Relaxed structures from a DFT study of these cases:
- a 2-atom Mo cluster on α-cristobalite SiO2(101) with 4.9 Cl per nm²
- a single Mo adatom on α-cristobalite SiO2(101) with 4.9 Cl per nm²
- a 3-atom Mo cluster on α-cristobalite SiO2(101) with 4.9 Cl per nm²
- a 4-atom Mo cluster on α-cristobalite SiO2(101) with 4.9 Cl per nm²
- a 5-atom Mo cluster on α-cristobalite SiO2(101) with 4.9 Cl per nm²
- a 6-atom Mo cluster on α-cristobalite SiO2(101) with 4.9 Cl per nm²

They can include metastable forms and reference structures, such as a clean host or a free molecule. Learned potentials proposed many of the starting structures, and made any amorphous part.

A slab (Cl8H8Mo4O56Si32), relaxed in r2SCAN+rVV10 with the first 40 atoms held:
108
Lattice="12.8567 0 0 -2.0524 12.6918 0 0 0 27.2" pbc="T T F"
H 7.08 2.814 2
H 3.353 5.987 2
H -0.375 9.16 2
H 8.755 12.333 2
H 1.73 0.184 2.474
H 10.859 3.357 2.474
H 7.132 6.53 2.474
H 3.405 9.703 2.474
O 5.86 1.102 3.332
O 2.133 4.275 3.332
O 11.262 7.448 3.332
O 7.535 10.621 3.332
Si 6.589 2.542 3.355
Si 2.862 5.715 3.355
Si -0.866 8.888 3.355
Si 8.264 12.061 3.355
Si 2.254 0.294 3.843
O 9.267 0.518 3.774
Si 11.383 3.467 3.843
O 5.539 3.691 3.774
Si 7.656 6.64 3.843
O 1.812 6.864 3.774
Si 3.929 9.813 3.843
O 10.941 10.037 3.774
O 0 2.816 3.898
O 9.129 5.989 3.898
O 5.402 9.162 3.898
O 1.675 12.335 3.898
Si 5.232 0.017 4.345
O 2.383 1.84 4.29
Si 1.505 3.19 4.345
O 11.512 5.013 4.29
Si 10.634 6.363 4.345
O 7.785 8.186 4.29
Si 6.907 9.536 4.345
O 4.058 11.359 4.29
O 7.806 2.578 4.414
O 4.078 5.75 4.414
O 0.351 8.923 4.414
O 9.48 12.096 4.414
Si 9.103 1.718 4.843
Si 5.376 4.892 4.844
Si 1.651 8.065 4.846
Si 10.777 11.237 4.842
O 10.407 2.674 4.866
O 6.68 5.846 4.866
O 2.954 9.021 4.865
O -0.775 12.192 4.865
O 5.263 0.653 5.831
O 1.535 3.814 5.836
O 10.661 6.982 5.84
O 6.942 10.175 5.833
O 8.898 1.11 6.32
O 5.169 4.303 6.33
O 1.471 7.466 6.333
O 10.571 10.623 6.316
Si 4.76 0.357 7.335
Si 1.034 3.529 7.342
Si 10.156 6.704 7.348
O 5.736 8.417 7.31
Si 6.445 9.875 7.338
O 1.995 11.598 7.328
O 0.306 2.09 7.37
O 9.442 5.259 7.378
O 11.034 0.594 7.787
Si 9.558 1.248 7.788
O 3.701 1.489 7.784
O 7.308 3.775 7.787
Si 5.83 4.422 7.802
O -0.026 4.669 7.773
Si 2.105 7.612 7.815
O 9.112 7.847 7.792
O -0.146 10.116 7.781
Si -1.622 10.771 7.782
O 5.381 10.994 7.81
O 3.588 6.971 7.856
O 9.698 2.8 8.214
O 5.971 5.973 8.245
O 2.237 9.161 8.242
O -1.475 12.324 8.192
Si 12.52 0.95 8.311
Si 8.791 4.125 8.322
Si 5.095 7.315 8.293
Si 1.335 10.493 8.3
O 6.01 0.41 8.354
O 2.281 3.592 8.363
O 11.405 6.766 8.373
O 7.683 9.925 8.372
O 8.611 0.461 8.824
Si 3.556 2.72 8.828
O 4.89 3.619 8.827
Si -0.171 5.898 8.808
O 1.149 6.804 8.823
Si 8.971 9.072 8.843
O 10.286 10.001 8.826
Si 5.233 12.239 8.837
Cl 12.453 1.561 10.236
Cl 8.71 4.755 10.239
Cl 5.169 8.148 10.166
Cl 1.27 11.21 10.19
Cl 3.269 2.026 10.702
Cl -0.483 5.134 10.678
Cl 8.73 8.405 10.725
Cl 4.946 11.617 10.731
Mo 3.542 6.927 12.055
Mo 3.77 4.909 12.443
Mo 1.141 6.571 12.504
Mo 1.028 8.632 12.519

A slab (Cl8H8Mo4O56Si32), relaxed in PBEsol with the first 40 atoms held:
108
Lattice="12.8567 0 0 -2.0524 12.6918 0 0 0 27.2" pbc="T T F"
H 7.08 2.814 2
H 3.353 5.987 2
H -0.375 9.16 2
H 8.755 12.333 2
H 1.73 0.184 2.474
H 10.859 3.357 2.474
H 7.132 6.53 2.474
H 3.405 9.703 2.474
O 5.86 1.102 3.332
O 2.133 4.275 3.332
O 11.262 7.448 3.332
O 7.535 10.621 3.332
Si 6.589 2.542 3.355
Si 2.862 5.715 3.355
Si -0.866 8.888 3.355
Si 8.264 12.061 3.355
Si 2.254 0.294 3.843
O 9.267 0.518 3.774
Si 11.383 3.467 3.843
O 5.539 3.691 3.774
Si 7.656 6.64 3.843
O 1.812 6.864 3.774
Si 3.929 9.813 3.843
O 10.941 10.037 3.774
O 0 2.816 3.898
O 9.129 5.989 3.898
O 5.402 9.162 3.898
O 1.675 12.335 3.898
Si 5.232 0.017 4.345
O 2.383 1.84 4.29
Si 1.505 3.19 4.345
O 11.512 5.013 4.29
Si 10.634 6.363 4.345
O 7.785 8.186 4.29
Si 6.907 9.536 4.345
O 4.058 11.359 4.29
O 7.806 2.578 4.414
O 4.078 5.75 4.414
O 0.351 8.923 4.414
O 9.48 12.096 4.414
Si 9.108 1.718 4.859
O 10.413 2.679 4.881
Si 5.38 4.891 4.851
O 6.683 5.854 4.882
Si 1.649 8.064 4.853
O 2.96 9.019 4.884
Si 10.782 11.236 4.858
O -0.768 12.195 4.881
O 5.24 0.642 5.849
O 1.548 3.821 5.841
O 10.667 7.005 5.835
O 6.929 10.132 5.855
O 5.193 4.277 6.337
O 1.436 7.465 6.345
O 8.933 1.124 6.357
O 10.594 10.642 6.354
Si 4.781 0.453 7.396
O 0.32 2.158 7.445
Si 1.075 3.586 7.373
Si 10.246 6.796 7.383
Si 6.488 9.957 7.401
O 9.556 5.343 7.519
O 2.015 11.695 7.519
O 5.759 8.527 7.604
O 7.421 3.816 7.73
O 3.632 6.965 7.732
O 11.082 0.606 7.846
Si 9.615 1.296 7.825
O 3.749 1.617 7.839
Si 5.925 4.435 7.777
O 0.041 4.764 7.79
Si 2.152 7.635 7.79
O 9.184 7.943 7.81
O -0.094 10.143 7.807
Si -1.568 10.819 7.815
O 5.445 11.133 7.784
O 9.804 2.854 8.23
O 6.057 6.005 8.176
O 2.32 9.191 8.205
O -1.399 12.379 8.214
O 11.549 6.935 8.338
O 6.07 0.544 8.379
Si 12.566 0.992 8.38
O 2.335 3.675 8.389
Si 8.868 4.165 8.377
Si 5.091 7.279 8.36
O 7.775 10.076 8.375
Si 1.378 10.498 8.39
O 8.66 0.565 8.909
Si 3.629 2.857 8.918
O 5.045 3.641 8.872
Si -0.102 5.979 8.857
O 1.277 6.85 8.912
Si 9.023 9.165 8.868
O 10.361 10.073 8.911
Si 5.276 12.34 8.857
Cl 12.527 1.565 10.32
Cl 8.673 4.679 10.323
Cl 4.843 7.635 10.394
Cl 1.269 10.97 10.355
Cl 3.415 1.82 10.731
Cl -0.499 5.314 10.714
Cl 8.666 8.474 10.732
Cl 4.96 11.61 10.716
Mo 3.099 5.996 11.257
Mo 3.526 3.922 12.049
Mo 2.728 6.463 13.36
Mo 1.964 4.404 13.502

A slab (Cl8H8Mo4O56Si32), relaxed in rev-vdW-DF2 with the first 40 atoms held:
108
Lattice="12.8567 0 0 -2.0524 12.6918 0 0 0 27.2" pbc="T T F"
H 7.08 2.814 2
H 3.353 5.987 2
H -0.375 9.16 2
H 8.755 12.333 2
H 1.73 0.184 2.474
H 10.859 3.357 2.474
H 7.132 6.53 2.474
H 3.405 9.703 2.474
O 5.86 1.102 3.332
O 2.133 4.275 3.332
O 11.262 7.448 3.332
O 7.535 10.621 3.332
Si 6.589 2.542 3.355
Si 2.862 5.715 3.355
Si -0.866 8.888 3.355
Si 8.264 12.061 3.355
Si 2.254 0.294 3.843
O 9.267 0.518 3.774
Si 11.383 3.467 3.843
O 5.539 3.691 3.774
Si 7.656 6.64 3.843
O 1.812 6.864 3.774
Si 3.929 9.813 3.843
O 10.941 10.037 3.774
O 0 2.816 3.898
O 9.129 5.989 3.898
O 5.402 9.162 3.898
O 1.675 12.335 3.898
Si 5.232 0.017 4.345
O 2.383 1.84 4.29
Si 1.505 3.19 4.345
O 11.512 5.013 4.29
Si 10.634 6.363 4.345
O 7.785 8.186 4.29
Si 6.907 9.536 4.345
O 4.058 11.359 4.29
O 7.806 2.578 4.414
O 4.078 5.75 4.414
O 0.351 8.923 4.414
O 9.48 12.096 4.414
Si 9.105 1.715 4.863
O 10.415 2.676 4.892
Si 5.377 4.888 4.86
O 6.687 5.85 4.893
Si 1.648 8.06 4.863
O 2.961 9.017 4.894
Si 10.779 11.233 4.863
O -0.767 12.194 4.891
O 5.264 0.648 5.847
O 1.546 3.825 5.846
O 10.658 7.002 5.841
O 6.948 10.186 5.84
O 8.903 1.102 6.352
O 5.167 4.282 6.351
O 1.431 7.443 6.353
O 10.573 10.618 6.35
Si 4.765 0.39 7.37
O 0.308 2.135 7.428
Si 1.046 3.578 7.371
Si 10.191 6.763 7.376
O 5.735 8.46 7.382
Si 6.447 9.925 7.36
O 1.994 11.628 7.425
O 9.493 5.302 7.473
O 11.062 0.576 7.823
Si 9.586 1.257 7.824
O 3.697 1.54 7.793
O 7.355 3.77 7.779
Si 5.869 4.421 7.813
O 0 4.747 7.788
O 3.601 6.923 7.802
Si 2.121 7.604 7.816
O 9.119 7.906 7.803
O -0.127 10.092 7.819
Si -1.598 10.783 7.819
O 5.373 11.059 7.8
O 9.763 2.818 8.24
O 6.027 5.987 8.237
O 2.301 9.161 8.233
O -1.414 12.349 8.212
Si 5.094 7.303 8.307
O 6.019 0.485 8.401
Si 12.547 0.965 8.363
O 2.302 3.658 8.404
Si 8.826 4.134 8.376
O 11.473 6.893 8.367
O 7.686 10.002 8.407
Si 1.356 10.477 8.37
O 8.633 0.497 8.892
Si 3.576 2.763 8.863
O 4.935 3.646 8.884
Si -0.16 5.95 8.876
O 1.212 6.838 8.928
Si 8.97 9.121 8.879
O 10.299 10.049 8.899
Si 5.237 12.281 8.875
Cl 12.472 1.545 10.309
Cl 8.664 4.694 10.321
Cl 4.998 7.984 10.266
Cl 1.269 11.057 10.311
Cl 3.3 2.028 10.746
Cl -0.559 5.238 10.72
Cl 8.67 8.418 10.754
Cl 4.94 11.582 10.752
Mo 3.032 6.763 11.495
Mo 3.408 4.728 12.426
Mo 2.395 7.842 13.35
Mo 1.929 5.684 13.794

A slab (Cl8H8Mo4O56Si32), relaxed in PBEsol with the first 40 atoms held:
108
Lattice="12.8567 0 0 -2.0524 12.6918 0 0 0 27.2" pbc="T T F"
H 7.08 2.814 2
H 3.353 5.987 2
H -0.375 9.16 2
H 8.755 12.333 2
H 1.73 0.184 2.474
H 10.859 3.357 2.474
H 7.132 6.53 2.474
H 3.405 9.703 2.474
O 5.86 1.102 3.332
O 2.133 4.275 3.332
O 11.262 7.448 3.332
O 7.535 10.621 3.332
Si 6.589 2.542 3.355
Si 2.862 5.715 3.355
Si -0.866 8.888 3.355
Si 8.264 12.061 3.355
Si 2.254 0.294 3.843
O 9.267 0.518 3.774
Si 11.383 3.467 3.843
O 5.539 3.691 3.774
Si 7.656 6.64 3.843
O 1.812 6.864 3.774
Si 3.929 9.813 3.843
O 10.941 10.037 3.774
O 0 2.816 3.898
O 9.129 5.989 3.898
O 5.402 9.162 3.898
O 1.675 12.335 3.898
Si 5.232 0.017 4.345
O 2.383 1.84 4.29
Si 1.505 3.19 4.345
O 11.512 5.013 4.29
Si 10.634 6.363 4.345
O 7.785 8.186 4.29
Si 6.907 9.536 4.345
O 4.058 11.359 4.29
O 7.806 2.578 4.414
O 4.078 5.75 4.414
O 0.351 8.923 4.414
O 9.48 12.096 4.414
Si 9.107 1.716 4.842
Si 5.383 4.895 4.846
O 10.409 2.681 4.876
O 6.689 5.852 4.881
Si 1.655 8.066 4.863
O 2.959 9.026 4.882
Si 10.777 11.237 4.853
O -0.772 12.194 4.881
O 5.227 0.649 5.823
O 1.602 3.81 5.858
O 10.654 6.906 5.872
O 6.877 10.169 5.861
O 8.943 1.067 6.311
O 5.219 4.299 6.343
O 10.547 10.64 6.34
O 1.496 7.482 6.369
Si 4.859 0.429 7.379
O 0.365 2.166 7.436
Si 1.13 3.583 7.394
Si 10.285 6.828 7.443
Si 6.564 10.095 7.467
O -0.045 10.156 7.565
O 2.058 11.71 7.598
Si 9.687 1.35 7.717
O 5.838 8.663 7.716
Si -1.511 10.82 7.744
O 11.129 0.61 7.764
O 3.806 1.611 7.781
O 7.417 3.85 7.786
Si 5.942 4.534 7.777
O 0.095 4.754 7.815
O 9.492 5.48 7.842
O 3.721 7.084 7.771
Si 2.21 7.667 7.824
O 9.288 8.043 7.78
O 9.933 2.951 7.914
O 5.67 11.298 8.041
O 6.12 6.099 8.137
O -1.336 12.387 8.122
O 6.175 0.61 8.254
Si 12.607 0.97 8.321
O 11.63 6.952 8.338
O 2.277 9.21 8.297
O 7.948 10.186 8.315
Si 8.902 4.1 8.374
Si 5.175 7.391 8.431
Si 1.324 10.511 8.379
O 2.357 3.623 8.481
Si 3.718 2.819 8.833
O 8.721 0.863 8.906
O 4.988 3.811 8.873
Si -0.029 5.991 8.858
O 1.353 6.822 8.913
Si 9.133 9.245 8.851
O 10.509 10.095 8.927
Si 5.264 12.479 9.151
Cl 12.529 1.492 10.283
Cl 0.692 10.965 10.262
Cl 8.767 4.014 10.443
Cl 5.011 7.632 10.433
Cl 3.857 10.989 10.405
Cl -0.443 5.325 10.723
Cl 8.739 8.526 10.703
Cl 3.715 2.042 10.78
Mo 8.033 1.334 10.96
Mo 5.862 0.624 11.372
Mo 8.558 0.246 12.786
Mo 6.564 0.985 13.414

A slab (Cl8H8Mo4O56Si32), relaxed in rev-vdW-DF2 with the first 40 atoms held:
108
Lattice="12.8567 0 0 -2.0524 12.6918 0 0 0 27.2" pbc="T T F"
H 7.08 2.814 2
H 3.353 5.987 2
H -0.375 9.16 2
H 8.755 12.333 2
H 1.73 0.184 2.474
H 10.859 3.357 2.474
H 7.132 6.53 2.474
H 3.405 9.703 2.474
O 5.86 1.102 3.332
O 2.133 4.275 3.332
O 11.262 7.448 3.332
O 7.535 10.621 3.332
Si 6.589 2.542 3.355
Si 2.862 5.715 3.355
Si -0.866 8.888 3.355
Si 8.264 12.061 3.355
Si 2.254 0.294 3.843
O 9.267 0.518 3.774
Si 11.383 3.467 3.843
O 5.539 3.691 3.774
Si 7.656 6.64 3.843
O 1.812 6.864 3.774
Si 3.929 9.813 3.843
O 10.941 10.037 3.774
O 0 2.816 3.898
O 9.129 5.989 3.898
O 5.402 9.162 3.898
O 1.675 12.335 3.898
Si 5.232 0.017 4.345
O 2.383 1.84 4.29
Si 1.505 3.19 4.345
O 11.512 5.013 4.29
Si 10.634 6.363 4.345
O 7.785 8.186 4.29
Si 6.907 9.536 4.345
O 4.058 11.359 4.29
O 7.806 2.578 4.414
O 4.078 5.75 4.414
O 0.351 8.923 4.414
O 9.48 12.096 4.414
Si 9.106 1.714 4.848
O 10.411 2.679 4.885
Si 5.379 4.891 4.853
O 6.689 5.85 4.89
Si 1.653 8.062 4.869
O 2.96 9.025 4.892
Si 10.775 11.234 4.857
O -0.77 12.193 4.89
O 5.242 0.65 5.831
O 1.6 3.828 5.854
O 10.67 6.947 5.861
O 6.881 10.172 5.864
O 8.934 1.057 6.315
O 5.2 4.272 6.342
O 10.533 10.619 6.338
O 1.486 7.459 6.371
Si 4.843 0.42 7.382
O 0.37 2.153 7.41
Si 1.114 3.587 7.386
Si 10.257 6.832 7.421
Si 6.532 10.081 7.464
O -0.056 10.111 7.566
O 2.052 11.687 7.577
Si 9.693 1.327 7.721
O 9.463 5.457 7.727
O 5.814 8.636 7.694
Si -1.519 10.792 7.742
O 11.137 0.583 7.751
O 3.771 1.596 7.774
O 7.412 3.793 7.762
Si 5.939 4.492 7.774
O 0.059 4.745 7.81
O 3.71 7.03 7.779
Si 2.203 7.636 7.828
O 9.243 8.036 7.774
O 9.943 2.93 7.935
O 5.606 11.281 8.009
O 6.132 6.063 8.12
O -1.32 12.366 8.103
O 6.134 0.606 8.307
Si 12.621 0.951 8.301
Si 8.898 4.094 8.34
O 2.29 9.187 8.287
O 7.898 10.18 8.349
O 11.58 6.938 8.36
Si 5.176 7.351 8.419
Si 1.323 10.483 8.364
O 2.34 3.634 8.479
Si 3.691 2.805 8.835
O 8.725 0.828 8.907
O 4.985 3.773 8.879
Si -0.066 5.979 8.865
O 1.321 6.812 8.917
Si 9.099 9.235 8.86
O 10.479 10.086 8.925
Si 5.261 12.459 9.149
Cl 12.544 1.48 10.271
Cl 0.689 10.954 10.254
Cl 8.759 4.11 10.411
Cl 5.028 7.578 10.433
Cl 3.866 10.899 10.485
Cl -0.469 5.293 10.734
Cl 8.727 8.485 10.714
Cl 3.647 2.007 10.777
Mo 8.069 1.25 11.017
Mo 5.883 0.54 11.455
Mo 8.622 0.121 12.818
Mo 6.62 0.879 13.496

A slab (Cl8H8Mo5O56Si32), relaxed in r2SCAN+rVV10 with the first 40 atoms held:
109
Lattice="12.8567 0 0 -2.0524 12.6918 0 0 0 27.2" pbc="T T F"
H 7.08 2.814 2
H 3.353 5.987 2
H -0.375 9.16 2
H 8.755 12.333 2
H 1.73 0.184 2.474
H 10.859 3.357 2.474
H 7.132 6.53 2.474
H 3.405 9.703 2.474
O 5.86 1.102 3.332
O 2.133 4.275 3.332
O 11.262 7.448 3.332
O 7.535 10.621 3.332
Si 6.589 2.542 3.355
Si 2.862 5.715 3.355
Si -0.866 8.888 3.355
Si 8.264 12.061 3.355
Si 2.254 0.294 3.843
O 9.267 0.518 3.774
Si 11.383 3.467 3.843
O 5.539 3.691 3.774
Si 7.656 6.64 3.843
O 1.812 6.864 3.774
Si 3.929 9.813 3.843
O 10.941 10.037 3.774
O 0 2.816 3.898
O 9.129 5.989 3.898
O 5.402 9.162 3.898
O 1.675 12.335 3.898
Si 5.232 0.017 4.345
O 2.383 1.84 4.29
Si 1.505 3.19 4.345
O 11.512 5.013 4.29
Si 10.634 6.363 4.345
O 7.785 8.186 4.29
Si 6.907 9.536 4.345
O 4.058 11.359 4.29
O 7.806 2.578 4.414
O 4.078 5.75 4.414
O 0.351 8.923 4.414
O 9.48 12.096 4.414
Si 9.104 1.72 4.841
Si 5.376 4.891 4.846
Si 1.649 8.065 4.842
Si 10.779 11.237 4.844
O 10.408 2.674 4.866
O 6.679 5.847 4.865
O 2.953 9.02 4.865
O -0.776 12.194 4.864
O 5.262 0.646 5.837
O 1.526 3.827 5.829
O 10.67 7.001 5.832
O 6.934 10.157 5.837
O 8.901 1.123 6.323
O 5.193 4.283 6.331
O 1.449 7.46 6.321
O 10.59 10.63 6.324
Si 4.769 0.357 7.346
Si 1.029 3.554 7.337
O 9.456 5.265 7.329
Si 10.171 6.718 7.34
Si 6.44 9.887 7.348
O 0.333 2.101 7.38
O 5.714 8.447 7.392
O 1.98 11.615 7.356
O 11.062 0.61 7.759
Si 9.582 1.253 7.783
O 3.723 1.506 7.801
O 7.327 3.79 7.824
Si 5.85 4.439 7.802
O -0.019 4.691 7.787
O 3.587 6.946 7.788
Si 2.113 7.609 7.787
O 9.118 7.851 7.796
O -0.136 10.117 7.815
Si -1.61 10.777 7.794
O 5.384 11.028 7.779
O 9.721 2.806 8.212
O 5.987 5.991 8.209
O 2.264 9.162 8.202
O -1.461 12.332 8.203
Si 12.536 0.962 8.314
O 2.297 3.631 8.335
Si 8.827 4.138 8.292
Si 5.066 7.307 8.327
Si 1.353 10.484 8.322
O 6.015 0.409 8.37
O 11.413 6.772 8.37
O 7.694 9.954 8.36
O 8.658 0.438 8.812
Si 3.563 2.759 8.799
O 4.886 3.668 8.843
Si -0.159 5.915 8.839
O 1.161 6.837 8.828
Si 8.968 9.085 8.838
O 10.291 10.004 8.831
Si 5.259 12.265 8.817
Cl 12.439 1.581 10.233
Cl 8.879 4.894 10.195
Cl 1.335 11.146 10.229
Cl 4.982 7.898 10.255
Cl 3.182 2.126 10.712
Cl -0.404 5.239 10.718
Cl 8.682 8.431 10.718
Cl 5.044 11.42 10.678
Mo 7.994 2.876 11.896
Mo 5.427 2.433 12.029
Mo 6.994 0.797 12.284
Mo 7.335 3.024 14.045
Mo 5.489 1.72 14.188

A slab (Cl8H8Mo5O56Si32), relaxed in r2SCAN+rVV10 with the first 40 atoms held:
109
Lattice="12.8567 0 0 -2.0524 12.6918 0 0 0 27.2" pbc="T T F"
H 7.08 2.814 2
H 3.353 5.987 2
H -0.375 9.16 2
H 8.755 12.333 2
H 1.73 0.184 2.474
H 10.859 3.357 2.474
H 7.132 6.53 2.474
H 3.405 9.703 2.474
O 5.86 1.102 3.332
O 2.133 4.275 3.332
O 11.262 7.448 3.332
O 7.535 10.621 3.332
Si 6.589 2.542 3.355
Si 2.862 5.715 3.355
Si -0.866 8.888 3.355
Si 8.264 12.061 3.355
Si 2.254 0.294 3.843
O 9.267 0.518 3.774
Si 11.383 3.467 3.843
O 5.539 3.691 3.774
Si 7.656 6.64 3.843
O 1.812 6.864 3.774
Si 3.929 9.813 3.843
O 10.941 10.037 3.774
O 0 2.816 3.898
O 9.129 5.989 3.898
O 5.402 9.162 3.898
O 1.675 12.335 3.898
Si 5.232 0.017 4.345
O 2.383 1.84 4.29
Si 1.505 3.19 4.345
O 11.512 5.013 4.29
Si 10.634 6.363 4.345
O 7.785 8.186 4.29
Si 6.907 9.536 4.345
O 4.058 11.359 4.29
O 7.806 2.578 4.414
O 4.078 5.75 4.414
O 0.351 8.923 4.414
O 9.48 12.096 4.414
Si 9.104 1.72 4.849
Si 5.375 4.902 4.829
Si 1.646 8.061 4.845
Si 10.776 11.237 4.845
O 10.407 2.678 4.868
O 6.69 5.836 4.862
O 2.944 9.023 4.862
O -0.777 12.193 4.864
O 5.277 0.658 5.835
O 1.553 3.828 5.832
O 6.991 10.162 5.824
O 10.659 6.948 5.854
O 5.153 4.296 6.304
O 1.431 7.451 6.328
O 10.58 10.642 6.333
O 8.923 1.153 6.352
Si 4.804 0.33 7.342
Si 6.525 9.808 7.333
O 2.006 11.598 7.307
O 0.371 2.135 7.411
Si 1.132 3.551 7.358
Si 10.325 6.761 7.417
O 5.932 8.336 7.399
O 3.767 7.034 7.493
O 7.424 3.909 7.579
Si 5.903 4.466 7.713
O 9.698 5.293 7.676
Si 2.303 7.617 7.687
O 5.431 10.943 7.725
O 11.073 0.664 7.821
Si 9.566 1.247 7.832
O -0.12 10.13 7.758
Si -1.586 10.803 7.787
O 3.751 1.441 7.857
O 0.12 4.706 7.861
O 9.268 7.878 7.88
O 2.295 9.166 8.139
O -1.434 12.362 8.182
Si 12.568 0.989 8.33
O 2.429 3.603 8.324
O 5.982 5.952 8.298
O 11.69 6.925 8.285
O 7.794 10.005 8.33
Si 1.373 10.468 8.262
O 6.057 0.338 8.362
O 9.65 2.782 8.354
Si 8.809 4.148 8.353
Si 5.081 7.397 8.52
O 8.643 0.388 8.834
Si 3.697 2.741 8.809
O 5.112 3.5 8.752
Si 0.028 5.992 8.82
Si 5.282 12.137 8.786
O 1.463 6.779 8.858
Si 9.036 9.138 8.871
O 10.359 10.059 8.882
Cl 1.328 11.1 10.186
Cl 12.536 1.604 10.26
Cl 8.361 4.672 10.315
Cl 5.005 11.331 10.633
Cl 3.412 2.103 10.749
Mo 2.981 6.524 10.72
Cl -0.291 5.472 10.753
Mo 5.759 5.757 10.801
Cl 8.705 8.496 10.752
Mo 4.613 8.1 10.872
Mo 3.869 4.654 11.765
Mo 5.075 6.585 12.733
Cl 4.637 9.079 13.16

A slab (Cl8H8Mo5O56Si32), relaxed in r2SCAN+rVV10 with the first 40 atoms held:
109
Lattice="12.8567 0 0 -2.0524 12.6918 0 0 0 27.2" pbc="T T F"
H 7.08 2.814 2
H 3.353 5.987 2
H -0.375 9.16 2
H 8.755 12.333 2
H 1.73 0.184 2.474
H 10.859 3.357 2.474
H 7.132 6.53 2.474
H 3.405 9.703 2.474
O 5.86 1.102 3.332
O 2.133 4.275 3.332
O 11.262 7.448 3.332
O 7.535 10.621 3.332
Si 6.589 2.542 3.355
Si 2.862 5.715 3.355
Si -0.866 8.888 3.355
Si 8.264 12.061 3.355
Si 2.254 0.294 3.843
O 9.267 0.518 3.774
Si 11.383 3.467 3.843
O 5.539 3.691 3.774
Si 7.656 6.64 3.843
O 1.812 6.864 3.774
Si 3.929 9.813 3.843
O 10.941 10.037 3.774
O 0 2.816 3.898
O 9.129 5.989 3.898
O 5.402 9.162 3.898
O 1.675 12.335 3.898
Si 5.232 0.017 4.345
O 2.383 1.84 4.29
Si 1.505 3.19 4.345
O 11.512 5.013 4.29
Si 10.634 6.363 4.345
O 7.785 8.186 4.29
Si 6.907 9.536 4.345
O 4.058 11.359 4.29
O 7.806 2.578 4.414
O 4.078 5.75 4.414
O 0.351 8.923 4.414
O 9.48 12.096 4.414
Si 5.375 4.892 4.842
Si 1.649 8.064 4.843
Si 10.779 11.239 4.841
Si 9.103 1.716 4.856
O 10.406 2.672 4.866
O 6.679 5.848 4.865
O 2.952 9.021 4.865
O -0.772 12.191 4.865
O 5.248 0.655 5.829
O 1.553 3.849 5.823
O 10.646 6.99 5.837
O 6.944 10.173 5.828
O 5.178 4.28 6.319
O 1.451 7.455 6.322
O 10.581 10.644 6.326
O 8.921 1.121 6.353
Si 4.764 0.374 7.338
O 0.365 2.063 7.252
Si 1.052 3.527 7.324
O 5.71 8.425 7.326
Si 6.441 9.861 7.324
O 9.464 5.244 7.375
Si 10.175 6.692 7.352
O 2.035 11.605 7.39
O 11.084 0.64 7.799
Si 9.601 1.263 7.821
O 3.712 1.497 7.807
O 7.316 3.771 7.794
Si 5.842 4.427 7.785
O -0.013 4.64 7.808
O 3.591 6.934 7.794
Si 2.113 7.587 7.79
O 9.114 7.813 7.834
O -0.116 10.132 7.77
Si -1.595 10.779 7.785
O 5.381 11.002 7.766
O 5.991 5.981 8.198
O 2.26 9.139 8.214
O -1.452 12.325 8.228
O 6.05 0.468 8.318
Si 12.586 0.983 8.276
O 9.69 2.804 8.266
Si 8.792 4.138 8.339
O 11.441 6.763 8.346
Si 5.079 7.302 8.297
O 7.688 9.912 8.344
Si 1.363 10.47 8.321
O 2.291 3.586 8.36
Si 3.572 2.735 8.843
O 4.891 3.657 8.827
Si -0.154 5.883 8.839
O 1.175 6.795 8.826
Si 8.982 9.084 8.824
O 10.328 9.962 8.812
Si 5.228 12.242 8.777
O 8.656 0.417 8.855
Cl -0.165 1.888 10.095
Cl 8.701 4.828 10.234
Cl 5.056 7.977 10.202
Cl 1.283 11.096 10.239
Cl 3.343 2.076 10.732
Cl -0.461 5.267 10.728
Cl 4.969 11.625 10.702
Cl 8.747 8.478 10.763
Mo 7.36 12.577 11.185
Mo 9.007 11.061 11.62
Mo 11.835 0.803 12.465
Mo 9.749 1.502 12.793
Mo 8.56 11.903 13.648
